Relaxed structures: P63mc CdBr2(0001) [4H polytype] on P-31m InSiTe3(0001)

3 cells of CdBr2(0001) on 1 of InSiTe3(0001), with [1-100] along [11-20]; the film is strained by +2.5% and +2.5% in the plane and −1.8% along its normal. The learned potential PET-MAD placed the film on the substrate, for up to three pairs of terminations. DFT then relaxed up to 6 Å on each side of the interface, with the rest of the substrate held and the rest of the film rigid, and the same atoms of each slab alone.

The interface (24 Br, 12 Cd, 8 In, 8 Si and 24 Te atoms), relaxed in r2SCAN+rVV10:
76
Lattice="7.0799 0 0 -3.54 6.1314 0 0 0 64" pbc="T T F"
Te 1.199 2.07 6.949
Te 4.736 4.049 6.946
Te 1.137 6.126 6.948
Si 3.537 6.126 7.687
In 3.541 2.046 8.837
In 0.002 4.087 8.837
Si 0 0 9.986
Te 2.398 0 10.726
Te -1.199 2.077 10.726
Te 2.341 4.055 10.726
Te 4.682 0 14.137
Te 1.199 2.077 14.137
Te -2.341 4.055 14.137
Si 0 0 14.879
In 3.54 2.044 16.035
In 0 4.088 16.035
Si 0 0 17.19
Te 2.398 0 17.933
Te -1.199 2.077 17.933
Te 2.341 4.055 17.933
Te 4.682 0 21.343
Te 1.199 2.077 21.343
Te -2.341 4.055 21.343
Si 0 0 22.085
In 3.54 2.044 23.241
In 0 4.088 23.241
Si 0 0 24.397
Te 2.398 0 25.139
Te -1.199 2.077 25.139
Te 2.341 4.055 25.139
Te 1.211 2.074 28.46
Te -2.329 4.047 28.462
Te 1.148 6.127 28.462
Si -3.53 6.126 29.192
In 3.551 2.041 30.352
In 0.012 4.083 30.352
Si -3.529 6.13 31.501
Te -1.188 2.076 32.236
Te 2.353 4.052 32.238
Te -1.13 6.13 32.235
Br 0.013 0.012 35.539
Br 3.553 2.055 35.545
Br 0.012 4.1 35.545
Cd 4.731 0.013 37.055
Cd 1.194 2.059 37.052
Cd -2.346 4.099 37.057
Br 2.37 0.015 38.566
Br -1.164 2.054 38.568
Br 2.374 4.104 38.568
Br 0.015 0.016 41.669
Br 3.555 2.059 41.669
Br 0.015 4.103 41.669
Cd 2.377 0.015 43.194
Cd -1.163 2.059 43.194
Cd 2.377 4.102 43.194
Br 4.737 0.015 44.724
Br 1.197 2.058 44.724
Br -2.343 4.102 44.724
Br 0.015 0.013 47.87
Br 3.555 2.057 47.87
Br 0.015 4.1 47.87
Cd 4.734 0.014 49.395
Cd 1.194 2.057 49.395
Cd -2.346 4.101 49.395
Br 2.374 0.012 50.923
Br -1.166 2.056 50.923
Br 2.374 4.1 50.923
Br 0.014 0.013 54.043
Br 3.553 2.057 54.043
Br 0.014 4.101 54.043
Cd 2.375 0.013 55.559
Cd -1.165 2.057 55.559
Cd 2.375 4.101 55.559
Br 4.735 0.012 57.074
Br 1.195 2.056 57.074
Br -2.345 4.1 57.074

The strained slab of P63mc CdBr2(0001) [4H polytype] alone (24 Br and 12 Cd atoms), relaxed in r2SCAN+rVV10:
36
Lattice="7.0799 0 0 -3.54 6.1314 0 0 0 34.56" pbc="T T F"
Br 0.015 0.013 6.501
Br 3.555 2.056 6.502
Br 0.013 4.099 6.501
Cd 4.735 0.014 8.024
Cd 1.198 2.059 8.019
Cd -2.344 4.103 8.017
Br 2.378 0.015 9.534
Br -1.162 2.059 9.532
Br 2.378 4.102 9.533
Br 0.017 0.016 12.654
Br 3.557 2.06 12.654
Br 0.017 4.104 12.654
Cd 2.378 0.015 14.18
Cd -1.162 2.059 14.18
Cd 2.378 4.103 14.18
Br 4.739 0.015 15.709
Br 1.199 2.059 15.709
Br -2.341 4.103 15.709
Br 0.017 0.013 18.855
Br 3.557 2.057 18.855
Br 0.017 4.101 18.855
Cd 4.736 0.014 20.38
Cd 1.196 2.058 20.38
Cd -2.344 4.102 20.38
Br 2.375 0.013 21.908
Br -1.165 2.057 21.908
Br 2.375 4.101 21.908
Br 0.015 0.014 25.028
Br 3.555 2.058 25.028
Br 0.015 4.102 25.028
Cd 2.376 0.014 26.544
Cd -1.163 2.058 26.544
Cd 2.376 4.101 26.544
Br 4.737 0.013 28.059
Br 1.197 2.057 28.059
Br -2.343 4.1 28.059
